Relaxed structures from a DFT study of interstitial H in amorphous In-Zn oxide (In:Zn = 5:1)

They can include metastable forms and reference structures, such as a clean host or a free molecule. Learned potentials proposed many of the starting structures, and made any amorphous part.

A periodic cell (HIn60O102Zn12, charge +1), relaxed in r2SCAN:
175
Lattice="13.2563 0 0 0 13.2563 0 0 0 13.2563" pbc="T T T"
O 2.392 2.032 0.067
In 8.009 5.52 0.067
In 11.883 6.153 0.15
In 1.539 8.38 0.102
O 3.233 12.402 0.064
O 9.988 1.578 0.166
In 0.969 3.538 0.722
O 10.755 11.968 0.678
In 11.868 0.659 0.91
O 7.341 7.376 0.879
O 11.342 8.153 0.934
O 3.096 9.746 0.924
In 3.946 5.51 0.965
O 9.855 5.899 1.028
O 0.205 9.841 1.038
In 4.144 1.073 1.102
O 0.646 13.066 1.147
O 7.755 3.53 1.212
Zn 9.311 8.188 1.199
O 2.643 7.089 1.305
In 1.71 11.302 1.376
In 6.353 11.084 1.478
O 13.03 2.272 1.886
O 2.468 4.323 1.904
O 12.999 5.153 1.982
In 9.309 2.326 2.062
O 4.932 2.92 2.056
O 5.275 12.832 2.32
O 7.991 11.785 2.536
Zn 1.405 6.015 2.641
In 3.537 8.626 2.627
O 10.568 0.698 2.722
O 4.759 6.63 2.736
O 5.67 9.399 2.742
In 12.318 8.593 2.837
In 10.095 11.751 2.768
O 2.942 1.177 2.854
In 6.721 7.301 2.903
In 0.873 0.751 3.054
In 6.613 3.658 3.051
In 9.639 5.812 3.137
O 0.924 7.833 3.099
O 8.733 7.837 3.077
O 10.646 9.795 3.072
O 10.284 3.794 3.236
O 2.491 11.088 3.316
In 12.34 3.692 3.36
In 3.384 3.305 3.505
O 7.582 5.428 3.464
O 7.755 1.905 3.605
O 12.781 12.374 3.551
In 6.926 13.201 3.614
O 11.198 7.055 4.087
In 3.75 12.753 4.08
O 2.439 5.328 4.305
O 12.905 1.885 4.495
O 5.095 4.206 4.534
In 11.447 0.355 4.746
O 3.208 8.404 4.685
In 9.687 8.746 4.701
In 0.84 11.223 4.71
In 4.127 6.476 4.797
In 6.034 9.715 4.816
O 10.154 12.059 4.841
O 5.381 11.647 4.909
O 1.845 13.113 4.924
Zn 1.303 8.04 4.995
O 13.001 9.377 4.957
O 2.243 2.755 5.232
O 8.013 9.913 5.23
O 12.652 4.571 5.288
O 5.905 7.695 5.299
O 4.777 0.917 5.473
O 7.713 13.118 5.495
In 8.353 1.773 5.923
O 8.041 3.777 5.968
In 1.441 4.629 6.015
In 0.87 1.218 6.143
In 11.768 6.441 6.065
O 10.456 1.723 6.2
O 9.551 6.996 6.209
In 6.109 4.543 6.283
O 0.926 6.654 6.392
In 8.948 11.42 6.389
Zn 11.654 3.32 6.507
O 10.271 9.678 6.633
O 12.647 12.944 6.572
In 3.643 2.178 6.696
O 1.229 10.705 6.716
In 5.904 12.851 6.711
O 4.352 5.944 6.853
In 12.381 9.728 6.965
In 8.974 5.167 7.231
O 13.006 2.388 7.508
O 11.002 4.858 7.484
O 5.117 3.281 7.602
O 7.055 5.861 7.565
In 5.691 7.474 7.551
O 12.099 7.773 7.676
O 7.282 11.64 7.734
O 2.355 0.912 7.765
O 7.217 1.171 7.751
O 2.317 3.786 7.776
In 9.144 8.248 7.873
In 2.877 10.28 7.87
O 4.497 11.727 7.869
In 11.36 0.682 7.988
Zn 0.536 12.229 8.146
O 7.134 8.764 8.237
O 9.966 12.253 8.181
In 0.735 7.087 8.445
H 9.299 2.243 8.454
O 4.398 8.933 8.501
In 3.856 4.891 8.706
O 12.515 10.78 8.768
O 9.733 1.585 9.017
O 1.616 8.861 9.034
In 1.183 2.101 9.09
O 9.257 6.341 9.106
In 6.142 10.457 9.088
In 6.202 2.417 9.199
O 7.923 3.676 9.165
In 8.216 13.047 9.209
O 1.994 11.582 9.297
O 12.952 0.458 9.361
O 13.109 5.662 9.6
O 5.349 6.189 9.634
O 9.626 9.149 9.636
In 3.712 12.79 9.6
In 11.102 5.465 9.722
O 2.494 6.286 9.662
In 10.675 10.862 9.789
O 5.557 0.545 9.908
In 7.378 5.604 9.95
In 3.391 8.129 10.219
O 4.696 3.6 10.258
O 7.673 11.3 10.355
In 0.641 10.263 10.472
O 10.958 3.559 10.556
O 4.654 11.063 10.554
O 2.583 0.962 10.654
O 1.238 3.295 10.736
In 9.1 2.802 10.851
O 10.437 12.527 11.022
O 8.072 0.99 11.086
Zn 12.288 13.054 11.068
In 1.17 5.415 11.242
O 11.912 9.737 11.244
In 9.574 8.012 11.319
Zn 12.511 2.939 11.437
Zn 4.725 5.675 11.469
O 7.697 7.006 11.529
In 3.339 2.766 11.577
O 10.77 6.403 11.599
O 2.277 9.403 11.612
Zn 6.271 0.295 11.729
O 7.76 4.135 11.764
O 0.398 11.863 11.817
O 4.492 7.653 11.925
Zn 7.694 10.583 12.102
O 12.774 1.254 12.314
O 3.027 4.851 12.282
In 1.532 0.263 12.414
O 0.4 6.99 12.433
In 3.994 10.517 12.412
O 5.212 1.731 12.644
O 12.965 4.415 12.616
Zn 6.249 7.954 12.636
In 9.208 13.066 12.617
O 9.233 9.491 12.83
O 6.006 9.943 13.014
O 7.258 12.384 13.049
Zn 6.352 3.226 13.064
O 5.688 5.125 13.157
In 11.581 10.104 13.226

A periodic cell (HIn60O102Zn12, charge +1), relaxed in HSE06:
175
Lattice="13.2563 0 0 0 13.2563 0 0 0 13.2563" pbc="T T T"
In 8.024 5.505 0.048
O 2.392 2.038 0.067
In 11.892 6.176 0.118
In 1.537 8.383 0.123
O 3.233 12.393 0.081
O 10.005 1.553 0.198
In 0.972 3.547 0.744
O 10.781 11.946 0.697
O 7.349 7.344 0.847
In 11.885 0.651 0.934
In 3.931 5.518 0.94
O 11.356 8.181 0.937
O 3.109 9.742 0.949
O 9.872 5.923 0.994
O 0.232 9.852 1.021
In 4.15 1.074 1.119
O 7.776 3.553 1.218
Zn 9.317 8.182 1.154
O 0.65 13.059 1.167
O 2.654 7.094 1.313
In 1.724 11.303 1.39
In 6.384 11.087 1.488
O 13.055 2.263 1.9
O 2.51 4.307 1.894
O 13.031 5.118 1.985
In 9.337 2.341 2.056
O 4.975 2.875 2.109
O 5.312 12.824 2.343
O 8.013 11.797 2.532
Zn 1.417 6.007 2.65
In 3.619 8.59 2.59
O 10.581 0.699 2.723
O 4.797 6.636 2.721
O 5.718 9.391 2.742
In 10.113 11.754 2.778
O 2.953 1.169 2.855
In 6.753 7.295 2.861
In 12.292 8.595 2.856
O 8.746 7.854 3.044
In 0.884 0.749 3.068
In 6.643 3.678 3.058
In 9.659 5.825 3.094
O 0.855 7.795 3.096
O 10.667 9.816 3.142
O 10.314 3.82 3.191
O 2.467 11.156 3.325
In 12.355 3.689 3.364
O 7.62 5.444 3.445
In 3.416 3.308 3.509
In 6.981 0.004 3.555
O 7.794 1.935 3.585
O 12.778 12.394 3.578
O 11.172 7.047 4.098
In 3.747 12.759 4.101
O 2.476 5.332 4.295
O 12.89 1.897 4.496
O 5.13 4.232 4.528
O 3.213 8.379 4.609
In 11.44 0.368 4.746
In 9.66 8.741 4.702
In 0.848 11.26 4.73
In 4.154 6.48 4.791
In 6.027 9.711 4.82
O 10.097 12.123 4.838
O 1.833 13.155 4.932
Zn 1.313 8.047 4.966
O 13.035 9.41 4.97
O 5.271 11.577 4.988
O 2.249 2.773 5.214
O 8.002 9.911 5.229
O 12.669 4.581 5.289
O 5.876 7.717 5.343
O 4.736 0.896 5.511
O 7.642 13.142 5.467
In 8.338 1.757 5.963
O 8.018 3.756 6.003
In 1.464 4.651 5.991
In 0.835 1.243 6.139
In 11.772 6.44 6.054
O 10.433 1.722 6.199
O 9.537 7.036 6.217
In 6.086 4.516 6.314
O 0.964 6.661 6.392
In 8.937 11.421 6.377
Zn 11.647 3.328 6.508
O 10.262 9.69 6.627
O 12.63 12.96 6.565
In 3.597 2.163 6.7
O 1.262 10.735 6.723
In 5.876 12.818 6.697
O 4.356 5.929 6.85
In 12.373 9.735 6.949
In 8.963 5.209 7.18
O 10.976 4.879 7.45
O 12.968 2.379 7.521
O 5.083 3.246 7.594
O 7.047 5.855 7.552
In 5.679 7.463 7.561
O 12.128 7.777 7.626
O 7.277 11.627 7.706
O 2.288 0.931 7.753
O 7.204 1.14 7.769
O 2.3 3.8 7.75
In 9.117 8.273 7.87
In 2.883 10.295 7.894
O 4.508 11.732 7.935
In 11.347 0.672 7.981
Zn 0.545 12.232 8.141
O 9.951 12.251 8.19
O 7.115 8.751 8.259
H 9.29 2.229 8.431
In 0.74 7.098 8.432
O 4.382 8.923 8.504
In 3.828 4.882 8.698
O 12.523 10.771 8.748
O 9.733 1.593 9.002
O 1.614 8.863 9.048
In 1.143 2.084 9.092
O 9.246 6.319 9.089
In 6.126 10.459 9.075
In 6.152 2.39 9.192
O 7.852 3.643 9.184
In 8.202 13.028 9.203
O 2.004 11.584 9.313
O 12.929 0.448 9.353
O 13.088 5.713 9.607
O 5.348 6.139 9.62
O 9.667 9.137 9.62
In 11.089 5.465 9.717
O 2.487 6.288 9.662
In 3.728 12.76 9.679
In 10.703 10.853 9.781
In 7.371 5.584 9.928
O 5.551 0.544 9.951
O 4.636 3.569 10.236
In 3.373 8.133 10.223
O 7.639 11.294 10.331
In 0.663 10.277 10.479
O 10.924 3.579 10.576
O 4.648 11.027 10.584
O 2.575 0.948 10.672
O 1.208 3.291 10.713
In 9.068 2.804 10.808
O 10.459 12.478 11.045
O 8.114 0.968 11.085
Zn 12.302 13.05 11.076
In 1.152 5.411 11.229
O 11.953 9.767 11.243
In 9.544 8.002 11.292
Zn 12.476 2.942 11.47
Zn 4.705 5.66 11.452
O 7.694 6.986 11.498
In 3.297 2.765 11.569
O 10.786 6.44 11.575
O 2.28 9.393 11.635
Zn 6.31 0.319 11.76
O 7.765 4.13 11.768
O 0.429 11.877 11.813
O 4.497 7.642 11.897
Zn 7.684 10.591 12.088
O 12.765 1.248 12.331
O 3 4.848 12.268
In 1.533 0.266 12.443
In 3.992 10.506 12.438
O 0.423 6.976 12.46
O 12.977 4.419 12.625
Zn 6.253 7.947 12.611
In 9.246 13.065 12.618
O 5.226 1.721 12.682
O 9.221 9.468 12.791
O 6.005 9.95 13.039
Zn 6.348 3.232 13.092
O 7.312 12.373 13.053
O 5.661 5.116 13.152
In 11.617 10.111 13.216

A periodic cell (HIn60O102Zn12, charge -1), relaxed in r2SCAN:
175
Lattice="13.2563 0 0 0 13.2563 0 0 0 13.2563" pbc="T T T"
In 8.09 5.576 0.015
O 3.207 12.254 0.018
O 2.364 1.966 0.116
O 10.06 1.571 0.239
In 11.87 6.129 0.185
In 1.522 8.301 0.207
In 0.868 3.456 0.688
O 10.763 11.961 0.723
O 7.371 7.395 0.894
O 11.37 8.199 0.909
In 11.869 0.617 1.002
In 4.02 5.235 1.002
O 3.105 9.644 0.974
O 7.75 3.64 1.077
O 9.879 5.972 1.068
O 0.231 9.852 1.075
In 4.182 1.185 1.163
O 2.765 6.943 1.229
Zn 9.346 8.213 1.21
O 0.675 13.019 1.218
In 1.787 11.258 1.414
In 6.346 11.21 1.515
O 13.009 2.226 1.933
O 2.321 4.261 1.89
In 9.253 2.336 2.023
O 4.786 3.245 1.951
O 12.92 5.129 1.984
O 5.283 12.931 2.371
Zn 1.389 5.964 2.542
In 3.68 8.44 2.544
O 4.846 6.519 2.715
O 5.703 9.41 2.704
O 7.944 11.76 2.717
O 10.527 0.688 2.78
In 12.32 8.613 2.818
In 10.066 11.762 2.81
O 2.978 1.245 2.89
In 6.586 3.722 2.926
In 6.774 7.289 2.925
O 0.927 7.792 2.957
In 0.896 0.756 3.106
O 8.767 7.849 3.103
O 10.65 9.812 3.097
O 7.558 1.89 3.201
O 10.26 3.791 3.187
In 9.663 5.815 3.166
In 12.302 3.666 3.378
O 2.531 11.177 3.358
In 3.321 3.359 3.54
O 7.611 5.414 3.517
O 12.759 12.411 3.603
In 6.993 0.016 3.8
O 11.226 7.073 4.092
In 3.783 12.816 4.112
O 2.434 5.323 4.259
O 12.915 1.895 4.525
O 5.11 4.202 4.527
O 3.224 8.317 4.578
In 9.723 8.753 4.73
In 6.114 9.784 4.732
In 0.848 11.255 4.702
In 11.4 0.397 4.791
In 4.165 6.405 4.771
Zn 1.326 8.008 4.874
O 13.055 9.368 4.897
O 5.495 11.728 4.909
O 10.152 12.05 4.881
O 1.848 13.15 4.949
O 2.231 2.757 5.246
O 5.93 7.744 5.167
O 12.619 4.585 5.282
O 8.046 9.9 5.314
O 4.743 0.926 5.528
O 7.79 0.115 5.71
O 8.14 3.681 5.99
In 1.398 4.651 5.961
In 11.762 6.461 6.086
In 0.857 1.23 6.196
O 10.556 1.759 6.238
In 6.223 4.492 6.24
O 9.581 6.997 6.219
O 0.928 6.689 6.34
In 8.961 11.451 6.437
Zn 11.694 3.344 6.583
O 10.318 9.675 6.647
O 12.633 12.966 6.639
In 3.64 2.25 6.742
O 1.207 10.712 6.696
In 8.485 1.83 6.809
O 4.367 5.974 6.823
In 5.889 12.882 6.78
In 12.429 9.72 6.942
In 8.987 5.13 7.304
O 7.079 5.958 7.42
In 5.723 7.524 7.357
O 11.052 4.909 7.513
O 13.056 2.419 7.58
O 5.184 3.317 7.56
O 2.256 3.897 7.696
O 12.153 7.789 7.689
O 2.366 0.942 7.778
In 2.858 10.298 7.843
O 7.277 11.615 7.756
In 9.139 8.249 7.879
O 4.472 11.724 7.903
In 11.334 0.739 8.068
O 6.902 1.081 8.053
O 7.114 8.743 8.241
O 9.977 12.181 8.223
Zn 0.478 12.257 8.194
O 4.354 8.862 8.31
In 0.79 7.068 8.422
O 9.491 1.471 8.738
In 3.824 4.918 8.662
O 12.54 10.737 8.785
O 8.011 3.848 8.908
O 1.608 8.881 9.008
In 1.283 2.141 9.132
O 9.315 6.418 9.121
In 6.105 10.413 9.075
O 1.929 11.557 9.305
In 8.21 12.978 9.305
O 12.926 0.477 9.414
In 5.888 2.359 9.369
O 13.139 5.71 9.635
O 9.514 9.221 9.644
In 11.129 5.431 9.741
O 5.386 5.878 9.747
O 2.537 6.349 9.702
In 3.643 12.681 9.715
O 3.898 3.094 9.75
In 10.706 10.836 9.769
In 7.456 5.624 9.98
O 5.402 0.375 10.16
In 3.392 8.28 10.164
O 11.003 3.43 10.343
In 9.053 2.778 10.419
O 4.426 10.655 10.435
O 7.488 11.318 10.432
In 0.603 10.207 10.496
O 2.439 0.835 10.734
O 1.145 3.266 10.816
H 6.309 3.091 10.922
O 8.125 0.988 11.132
O 10.423 12.458 11.055
Zn 12.255 13.065 11.094
O 11.843 9.607 11.236
In 1.184 5.386 11.26
In 9.683 8.06 11.312
Zn 12.447 2.873 11.423
Zn 4.668 5.874 11.537
O 7.753 7.106 11.518
In 3.264 2.686 11.618
O 8.104 4.275 11.635
O 10.789 6.381 11.61
O 2.166 9.322 11.676
Zn 6.309 0.31 11.845
O 4.58 7.86 11.834
O 0.245 11.764 11.885
O 3.094 4.799 12.25
Zn 7.744 10.597 12.156
O 12.76 1.216 12.386
In 3.999 10.347 12.434
In 1.483 0.154 12.477
O 0.419 6.898 12.524
O 12.872 4.368 12.609
Zn 6.345 8.029 12.627
In 9.251 13.132 12.638
O 5.22 1.779 12.722
Zn 6.512 3.303 12.748
O 9.252 9.512 12.845
O 5.754 5.166 13.04
O 6.028 10.014 13.072
O 7.33 12.417 13.139
In 11.65 10.164 13.208

A periodic cell (HIn60O102Zn12, charge -1), relaxed in HSE06:
175
Lattice="13.2563 0 0 0 13.2563 0 0 0 13.2563" pbc="T T T"
In 8.096 5.56 0.008
O 2.38 1.97 0.12
In 11.875 6.141 0.173
In 1.526 8.292 0.22
O 10.064 1.542 0.261
In 0.87 3.47 0.724
O 10.782 11.933 0.737
O 7.367 7.36 0.88
O 11.371 8.214 0.927
In 11.882 0.601 1.016
In 4.009 5.241 1.005
O 9.889 5.981 1.044
O 3.109 9.619 0.987
O 7.771 3.666 1.105
O 0.249 9.848 1.06
In 4.226 1.281 1.197
Zn 9.339 8.201 1.172
O 0.687 13.013 1.233
O 2.768 6.94 1.253
In 1.798 11.246 1.405
In 6.352 11.232 1.499
O 13.022 2.216 1.94
O 2.346 4.252 1.9
In 9.266 2.335 2.023
O 4.815 3.274 1.99
O 12.935 5.098 1.991
O 5.299 12.958 2.358
In 3.724 8.427 2.532
Zn 1.394 5.961 2.555
O 4.871 6.53 2.722
O 5.727 9.419 2.692
O 7.944 11.772 2.705
O 10.537 0.68 2.774
In 12.303 8.619 2.836
In 10.063 11.76 2.817
O 2.994 1.271 2.891
In 6.793 7.29 2.909
In 6.619 3.737 2.96
O 0.873 7.767 2.966
In 0.908 0.757 3.108
In 9.675 5.823 3.134
O 8.773 7.865 3.079
O 7.566 1.892 3.178
O 10.273 3.802 3.159
O 10.671 9.832 3.157
O 2.522 11.233 3.349
In 12.302 3.659 3.385
O 7.641 5.434 3.502
In 3.344 3.384 3.565
O 12.768 12.43 3.625
In 7.011 0.022 3.79
O 11.201 7.066 4.103
In 3.784 12.843 4.108
O 2.465 5.33 4.265
O 12.904 1.902 4.518
O 5.143 4.213 4.545
O 3.223 8.304 4.536
In 9.705 8.745 4.732
In 6.132 9.811 4.705
In 0.864 11.283 4.708
In 11.397 0.405 4.784
In 4.184 6.422 4.774
Zn 1.328 8.009 4.865
O 13.083 9.399 4.902
O 5.489 11.739 4.896
O 10.103 12.104 4.876
O 1.846 13.184 4.942
O 2.223 2.774 5.236
O 5.917 7.789 5.174
O 12.625 4.593 5.284
O 8.052 9.915 5.297
O 4.698 0.914 5.569
O 7.751 0.153 5.707
O 8.107 3.684 6.021
In 1.406 4.668 5.951
In 11.749 6.458 6.083
In 0.831 1.248 6.183
O 10.54 1.76 6.236
O 9.571 7.019 6.236
In 6.196 4.48 6.299
O 0.959 6.689 6.349
In 8.965 11.448 6.435
Zn 11.684 3.351 6.59
O 10.316 9.681 6.635
O 12.623 12.977 6.627
O 1.234 10.733 6.693
In 8.469 1.836 6.821
In 3.595 2.253 6.752
O 4.398 5.971 6.818
In 5.881 12.884 6.776
In 12.428 9.726 6.921
In 8.981 5.157 7.298
In 5.735 7.541 7.34
O 7.072 5.965 7.436
O 11.038 4.928 7.503
O 13.034 2.415 7.58
O 5.155 3.282 7.581
O 12.177 7.796 7.64
O 2.269 3.915 7.668
O 7.278 11.62 7.729
O 2.308 0.961 7.766
In 9.134 8.269 7.884
In 2.863 10.298 7.852
O 4.482 11.718 7.93
In 11.313 0.717 8.044
O 6.891 1.066 8.074
O 7.112 8.762 8.23
Zn 0.478 12.245 8.177
O 9.975 12.166 8.23
O 4.344 8.849 8.301
In 0.785 7.077 8.415
O 9.482 1.455 8.726
In 3.812 4.914 8.661
O 12.548 10.72 8.764
O 8.128 3.911 8.893
O 1.614 8.877 9.01
In 1.21 2.081 9.143
O 9.32 6.459 9.14
In 6.096 10.427 9.053
O 1.934 11.548 9.303
In 8.212 12.964 9.293
O 12.892 0.46 9.395
In 5.803 2.281 9.386
O 9.549 9.225 9.639
In 11.108 5.425 9.744
O 13.108 5.765 9.652
O 2.527 6.343 9.697
O 3.888 3.113 9.782
O 5.382 5.828 9.753
In 10.738 10.829 9.774
In 3.636 12.629 9.778
In 7.447 5.602 9.966
O 5.368 0.34 10.202
In 3.387 8.267 10.153
In 9.028 2.769 10.4
O 10.969 3.446 10.386
O 4.426 10.621 10.441
O 7.475 11.312 10.403
In 0.624 10.21 10.501
O 2.417 0.825 10.736
H 6.439 3.032 10.817
O 1.108 3.269 10.777
O 8.161 0.96 11.125
O 10.447 12.424 11.073
Zn 12.274 13.056 11.103
O 11.895 9.641 11.238
In 1.157 5.393 11.253
In 9.63 8.021 11.27
Zn 12.418 2.877 11.464
Zn 4.642 5.85 11.532
O 7.73 7.069 11.507
In 3.169 2.707 11.599
O 8.059 4.248 11.645
O 10.789 6.395 11.608
O 2.165 9.286 11.678
O 4.575 7.843 11.814
Zn 6.342 0.326 11.859
O 0.288 11.779 11.866
Zn 7.729 10.59 12.132
O 3.045 4.802 12.253
O 12.759 1.206 12.401
In 3.988 10.306 12.434
In 1.497 0.147 12.501
O 12.895 4.369 12.626
O 0.425 6.886 12.556
Zn 6.334 8.011 12.624
In 9.28 13.12 12.632
O 5.269 1.783 12.749
Zn 6.512 3.311 12.789
O 9.234 9.469 12.799
O 5.715 5.154 13.047
O 6.016 10.016 13.079
O 7.373 12.393 13.127
In 11.667 10.146 13.205
O 3.17 12.178 13.227

A periodic cell (HIn60O102Zn12, charge +1), relaxed in r2SCAN:
175
Lattice="13.2563 0 0 0 13.2563 0 0 0 13.2563" pbc="T T T"
O 3.22 12.327 0.028
O 2.364 2.008 0.097
In 11.861 6.166 0.145
O 10.034 1.589 0.189
In 1.547 8.32 0.181
In 0.9 3.539 0.703
O 10.761 11.973 0.675
O 7.364 7.379 0.877
O 11.358 8.19 0.9
In 11.872 0.649 0.961
In 4.01 5.292 1.024
O 9.875 5.954 1.002
O 3.104 9.687 0.98
O 0.231 9.848 1.065
In 4.172 1.18 1.155
O 7.769 3.693 1.15
Zn 9.332 8.226 1.198
O 0.667 13.054 1.179
O 2.747 6.985 1.264
In 1.76 11.285 1.405
In 6.33 11.163 1.552
O 13.022 2.259 1.895
O 2.344 4.295 1.935
O 12.949 5.159 1.95
In 9.266 2.348 2.018
O 4.824 3.253 1.952
O 5.278 12.915 2.371
Zn 1.405 5.991 2.596
In 3.651 8.48 2.575
O 10.534 0.691 2.726
O 4.839 6.531 2.748
O 7.95 11.765 2.685
In 12.34 8.615 2.809
O 5.704 9.371 2.753
In 10.062 11.762 2.759
O 2.984 1.261 2.889
In 6.774 7.287 2.912
In 6.603 3.726 3.005
O 0.941 7.812 3.011
In 0.9 0.771 3.075
In 9.665 5.824 3.109
O 8.771 7.854 3.07
O 10.667 9.817 3.05
O 7.586 1.891 3.216
O 10.28 3.806 3.186
In 12.326 3.696 3.349
O 2.505 11.169 3.352
In 3.342 3.364 3.55
O 7.63 5.435 3.559
O 12.776 12.413 3.568
In 6.99 0.012 3.772
O 11.232 7.073 4.065
In 3.78 12.782 4.094
O 2.46 5.329 4.31
O 12.89 1.903 4.492
O 5.116 4.153 4.569
O 3.242 8.349 4.62
In 11.395 0.38 4.724
In 9.731 8.78 4.684
In 0.834 11.272 4.72
In 4.182 6.43 4.807
In 6.067 9.718 4.812
O 10.154 12.03 4.834
Zn 1.344 8.047 4.914
O 13.041 9.368 4.933
O 5.481 11.68 4.908
O 1.85 13.172 4.936
O 2.21 2.767 5.263
O 12.666 4.587 5.275
O 5.91 7.703 5.301
O 8.034 9.864 5.309
O 4.774 0.887 5.505
O 7.795 0.081 5.683
In 1.451 4.647 6.027
In 11.81 6.466 6.033
O 8.067 3.642 6.061
In 0.804 1.239 6.159
O 10.543 1.719 6.184
O 9.579 7.043 6.172
In 6.119 4.395 6.344
O 0.935 6.683 6.359
In 8.948 11.445 6.385
Zn 11.661 3.329 6.474
O 10.311 9.686 6.631
O 12.639 12.934 6.591
In 3.595 2.119 6.695
O 1.219 10.718 6.71
In 8.514 1.779 6.79
In 5.915 12.826 6.756
O 4.33 5.888 6.852
In 12.413 9.702 6.961
In 8.969 5.227 7.096
O 10.997 4.884 7.451
O 7.038 5.851 7.487
In 5.664 7.438 7.509
O 12.964 2.414 7.569
O 5.038 3.205 7.646
O 12.117 7.738 7.711
O 7.288 11.553 7.739
O 2.283 0.893 7.762
O 2.26 3.802 7.811
In 9.09 8.293 7.822
In 2.867 10.31 7.858
O 4.479 11.754 7.922
In 11.332 0.66 7.999
O 6.985 1.001 8.052
Zn 0.516 12.246 8.158
O 9.959 12.205 8.195
O 7.099 8.687 8.296
In 0.801 7.086 8.423
O 4.362 8.907 8.382
In 3.819 4.891 8.713
O 9.607 1.615 8.768
O 12.534 10.756 8.772
O 9.212 6.321 9.02
O 1.615 8.884 9.022
In 1.18 2.094 9.102
O 7.626 3.656 9.091
In 6.109 10.397 9.082
In 5.978 2.335 9.342
O 1.947 11.574 9.32
In 8.247 12.943 9.308
O 12.906 0.472 9.395
H 11.168 3.074 9.395
In 11.13 5.7 9.585
O 13.135 5.673 9.584
O 5.318 6.18 9.63
O 9.62 9.125 9.61
O 2.504 6.328 9.702
In 3.666 12.698 9.723
In 10.702 10.817 9.773
In 7.344 5.62 9.908
O 5.38 0.505 10.184
In 3.397 8.229 10.188
O 11.028 3.507 10.256
O 4.568 3.595 10.283
O 7.552 11.266 10.411
In 8.96 2.769 10.483
In 0.623 10.233 10.496
O 4.51 10.801 10.497
O 2.494 0.943 10.676
O 1.203 3.311 10.745
O 10.381 12.489 10.998
O 8.069 0.971 11.097
Zn 12.239 13.035 11.079
O 11.878 9.674 11.242
In 1.166 5.434 11.256
In 9.584 8.051 11.339
Zn 12.558 2.901 11.439
Zn 4.646 5.787 11.482
O 10.754 6.386 11.538
O 7.713 7.022 11.502
In 3.27 2.751 11.614
O 7.9 4.147 11.665
O 2.201 9.352 11.663
Zn 6.286 0.297 11.873
O 4.531 7.8 11.878
O 0.307 11.822 11.853
Zn 7.686 10.594 12.17
O 12.746 1.227 12.325
O 3 4.843 12.315
In 1.508 0.207 12.447
In 3.996 10.397 12.448
O 0.387 6.963 12.479
O 12.876 4.398 12.579
In 9.239 13.111 12.635
O 5.251 1.799 12.722
Zn 6.277 7.974 12.652
O 9.226 9.51 12.838
Zn 6.429 3.301 12.98
O 5.712 5.18 13.038
O 6.01 9.985 13.1
O 7.312 12.405 13.127
In 8.059 5.558 13.243
In 11.643 10.146 13.221
